Relaxed structures from a DFT study of SiClCH3 adsorbed on Cu(111)

They can include metastable forms and reference structures, such as a clean host or a free molecule. Learned potentials proposed many of the starting structures, and made any amorphous part.

A slab (CClCu64H3Si), relaxed in rev-vdW-DF2 with the first 32 atoms held:
70
Lattice="10.2041 0 0 -5.102 8.837 0 0 0 22.5" pbc="T T F"
Cu 1.276 0.736 6
Cu 3.826 0.736 6
Cu 6.378 0.736 6
Cu 8.929 0.736 6
Cu 0 2.946 6
Cu 2.551 2.946 6
Cu 5.102 2.946 6
Cu 7.653 2.946 6
Cu -1.276 5.155 6
Cu 1.275 5.155 6
Cu 3.826 5.155 6
Cu 6.378 5.155 6
Cu -2.551 7.364 6
Cu 0 7.364 6
Cu 2.551 7.364 6
Cu 5.102 7.364 6
Cu 0 0 8.083
Cu 2.551 0 8.083
Cu 5.102 0 8.083
Cu 7.653 0 8.083
Cu -1.276 2.209 8.083
Cu 1.275 2.209 8.083
Cu 3.826 2.209 8.083
Cu 6.378 2.209 8.083
Cu -2.551 4.418 8.083
Cu 0 4.418 8.083
Cu 2.551 4.418 8.083
Cu 5.102 4.418 8.083
Cu -3.827 6.628 8.083
Cu -1.276 6.628 8.083
Cu 1.276 6.628 8.083
Cu 3.826 6.628 8.083
Cu -0.031 1.492 10.148
Cu 2.514 1.491 10.142
Cu 1.242 3.699 10.144
Cu 6.343 3.701 10.148
Cu 5.067 5.908 10.146
Cu 5.069 1.49 10.151
Cu 7.631 1.491 10.164
Cu -1.3 3.694 10.152
Cu 3.786 3.698 10.153
Cu -2.586 5.909 10.154
Cu -0.033 5.905 10.153
Cu 2.519 5.912 10.152
Cu -3.863 8.126 10.154
Cu -1.311 8.118 10.152
Cu 1.244 8.118 10.152
Cu 3.8 8.127 10.166
Cu 1.265 0.719 12.235
Cu 3.796 0.754 12.219
Cu 6.333 0.758 12.211
Cu 8.882 0.753 12.244
Cu -0.049 3.016 12.239
Cu 2.51 2.969 12.211
Cu 5.057 2.967 12.211
Cu 7.602 2.979 12.209
Cu -1.321 5.186 12.22
Cu 1.238 5.19 12.219
Cu 3.784 5.173 12.215
Cu 6.333 5.174 12.218
Cu -2.586 7.377 12.221
Cu -0.037 7.388 12.217
Cu 2.508 7.383 12.215
Cu 5.062 7.366 12.211
Si 0.697 1.914 14.117
H 2.695 3.027 15.098
Cl 9.305 1.008 15.198
C 1.801 2.533 15.505
H 2.109 1.687 16.138
H 1.243 3.25 16.128

A slab (CClCu64H3Si), relaxed in rev-vdW-DF2 with the first 32 atoms held:
70
Lattice="10.2041 0 0 -5.102 8.837 0 0 0 22.5" pbc="T T F"
Cu 1.276 0.736 6
Cu 3.826 0.736 6
Cu 6.378 0.736 6
Cu 8.929 0.736 6
Cu 0 2.946 6
Cu 2.551 2.946 6
Cu 5.102 2.946 6
Cu 7.653 2.946 6
Cu -1.276 5.155 6
Cu 1.275 5.155 6
Cu 3.826 5.155 6
Cu 6.378 5.155 6
Cu -2.551 7.364 6
Cu 0 7.364 6
Cu 2.551 7.364 6
Cu 5.102 7.364 6
Cu 0 0 8.083
Cu 2.551 0 8.083
Cu 5.102 0 8.083
Cu 7.653 0 8.083
Cu -1.276 2.209 8.083
Cu 1.275 2.209 8.083
Cu 3.826 2.209 8.083
Cu 6.378 2.209 8.083
Cu -2.551 4.418 8.083
Cu 0 4.418 8.083
Cu 2.551 4.418 8.083
Cu 5.102 4.418 8.083
Cu -3.827 6.628 8.083
Cu -1.276 6.628 8.083
Cu 1.276 6.628 8.083
Cu 3.826 6.628 8.083
Cu 2.518 1.492 10.148
Cu 1.242 3.699 10.146
Cu 1.247 8.12 10.134
Cu -0.045 1.486 10.164
Cu 5.078 1.484 10.15
Cu 7.621 1.487 10.158
Cu -1.308 3.703 10.153
Cu 3.792 3.699 10.154
Cu 6.343 3.696 10.15
Cu -2.583 5.908 10.153
Cu -0.027 5.913 10.156
Cu 2.514 5.917 10.155
Cu 5.066 5.907 10.15
Cu -3.86 8.117 10.152
Cu -1.301 8.121 10.153
Cu 3.788 8.122 10.157
Cu 1.241 0.757 12.206
Cu 3.778 0.762 12.216
Cu 6.312 0.797 12.242
Cu 8.893 0.763 12.247
Cu -0.04 2.972 12.21
Cu 2.507 2.966 12.215
Cu 5.056 2.975 12.22
Cu 7.61 2.986 12.211
Cu -1.317 5.179 12.221
Cu 1.231 5.163 12.217
Cu 3.79 5.168 12.22
Cu 6.34 5.178 12.218
Cu 2.522 7.342 12.241
Cu -2.588 7.386 12.216
Cu -0.046 7.381 12.207
Cu 5.074 7.374 12.21
Si 1.981 8.555 14.121
H 0.009 7.434 15.136
Cl 8.691 0.631 15.178
C 0.902 7.942 15.53
H 1.474 7.24 16.157
H 0.591 8.793 16.156

A slab (CClCu64H3Si), relaxed in rev-vdW-DF2 with the first 32 atoms held:
70
Lattice="10.2041 0 0 -5.102 8.837 0 0 0 22.5" pbc="T T F"
Cu 1.276 0.736 6
Cu 3.826 0.736 6
Cu 6.378 0.736 6
Cu 8.929 0.736 6
Cu 0 2.946 6
Cu 2.551 2.946 6
Cu 5.102 2.946 6
Cu 7.653 2.946 6
Cu -1.276 5.155 6
Cu 1.275 5.155 6
Cu 3.826 5.155 6
Cu 6.378 5.155 6
Cu -2.551 7.364 6
Cu 0 7.364 6
Cu 2.551 7.364 6
Cu 5.102 7.364 6
Cu 0 0 8.083
Cu 2.551 0 8.083
Cu 5.102 0 8.083
Cu 7.653 0 8.083
Cu -1.276 2.209 8.083
Cu 1.275 2.209 8.083
Cu 3.826 2.209 8.083
Cu 6.378 2.209 8.083
Cu -2.551 4.418 8.083
Cu 0 4.418 8.083
Cu 2.551 4.418 8.083
Cu 5.102 4.418 8.083
Cu -3.827 6.628 8.083
Cu -1.276 6.628 8.083
Cu 1.276 6.628 8.083
Cu 3.826 6.628 8.083
Cu -0.033 1.492 10.148
Cu 7.622 1.493 10.146
Cu -1.307 8.114 10.135
Cu 2.52 1.485 10.153
Cu 5.07 1.485 10.156
Cu -1.31 3.714 10.164
Cu 1.244 3.703 10.153
Cu 3.795 3.701 10.153
Cu 6.343 3.699 10.153
Cu -2.58 5.911 10.157
Cu -0.037 5.913 10.156
Cu 2.519 5.914 10.15
Cu 5.073 5.914 10.15
Cu -3.848 8.116 10.151
Cu 1.235 8.119 10.155
Cu 3.794 8.122 10.154
Cu 1.23 0.765 12.216
Cu 3.789 0.767 12.207
Cu 6.348 0.77 12.217
Cu 8.889 0.764 12.215
Cu -0.035 2.965 12.206
Cu 2.514 2.966 12.216
Cu 5.06 2.968 12.221
Cu 7.61 2.966 12.21
Cu -1.316 5.172 12.246
Cu 1.253 5.174 12.21
Cu 3.788 5.175 12.218
Cu 6.321 5.171 12.211
Cu -2.636 7.389 12.243
Cu 0.005 7.398 12.242
Cu 2.521 7.389 12.22
Cu 5.053 7.389 12.22
Si -1.315 7.232 14.12
H 3.775 0.659 15.143
Cl -1.306 5.38 15.175
C -1.322 8.469 15.534
H -2.214 8.312 16.16
H -0.428 8.321 16.159

A slab (CClCu64H3Si), relaxed in rev-vdW-DF2 with the first 32 atoms held:
70
Lattice="10.2041 0 0 -5.102 8.837 0 0 0 22.5" pbc="T T F"
Cu 1.276 0.736 6
Cu 3.826 0.736 6
Cu 6.378 0.736 6
Cu 8.929 0.736 6
Cu 0 2.946 6
Cu 2.551 2.946 6
Cu 5.102 2.946 6
Cu 7.653 2.946 6
Cu -1.276 5.155 6
Cu 1.275 5.155 6
Cu 3.826 5.155 6
Cu 6.378 5.155 6
Cu -2.551 7.364 6
Cu 0 7.364 6
Cu 2.551 7.364 6
Cu 5.102 7.364 6
Cu 0 0 8.083
Cu 2.551 0 8.083
Cu 5.102 0 8.083
Cu 7.653 0 8.083
Cu -1.276 2.209 8.083
Cu 1.275 2.209 8.083
Cu 3.826 2.209 8.083
Cu 6.378 2.209 8.083
Cu -2.551 4.418 8.083
Cu 0 4.418 8.083
Cu 2.551 4.418 8.083
Cu 5.102 4.418 8.083
Cu -3.827 6.628 8.083
Cu -1.276 6.628 8.083
Cu 1.276 6.628 8.083
Cu 3.826 6.628 8.083
Cu -0.034 1.491 10.149
Cu 2.518 1.491 10.15
Cu 7.621 1.491 10.149
Cu -2.578 5.908 10.141
Cu -0.034 5.911 10.143
Cu 5.07 5.91 10.15
Cu -1.304 8.116 10.141
Cu 3.794 8.121 10.149
Cu 5.072 1.491 10.154
Cu -1.313 3.706 10.152
Cu 1.236 3.711 10.166
Cu 3.794 3.701 10.154
Cu 6.347 3.699 10.154
Cu 2.506 5.911 10.166
Cu -3.852 8.115 10.155
Cu 1.236 8.121 10.153
Cu 1.237 0.756 12.21
Cu 3.787 0.77 12.215
Cu 6.343 0.773 12.223
Cu 8.89 0.759 12.218
Cu -0.047 2.954 12.207
Cu 2.513 2.964 12.208
Cu 5.06 2.97 12.22
Cu 7.604 2.957 12.223
Cu -1.351 5.14 12.229
Cu 1.239 5.176 12.248
Cu 3.792 5.179 12.208
Cu 6.328 5.172 12.215
Cu -2.588 7.386 12.216
Cu -0.025 7.436 12.23
Cu 2.52 7.401 12.208
Cu 5.066 7.388 12.21
Si -0.755 6.326 14.105
H -2.722 7.466 15.119
Cl 0.843 5.402 15.176
C -1.835 6.948 15.511
H -2.157 6.098 16.133
H -1.257 7.641 16.142
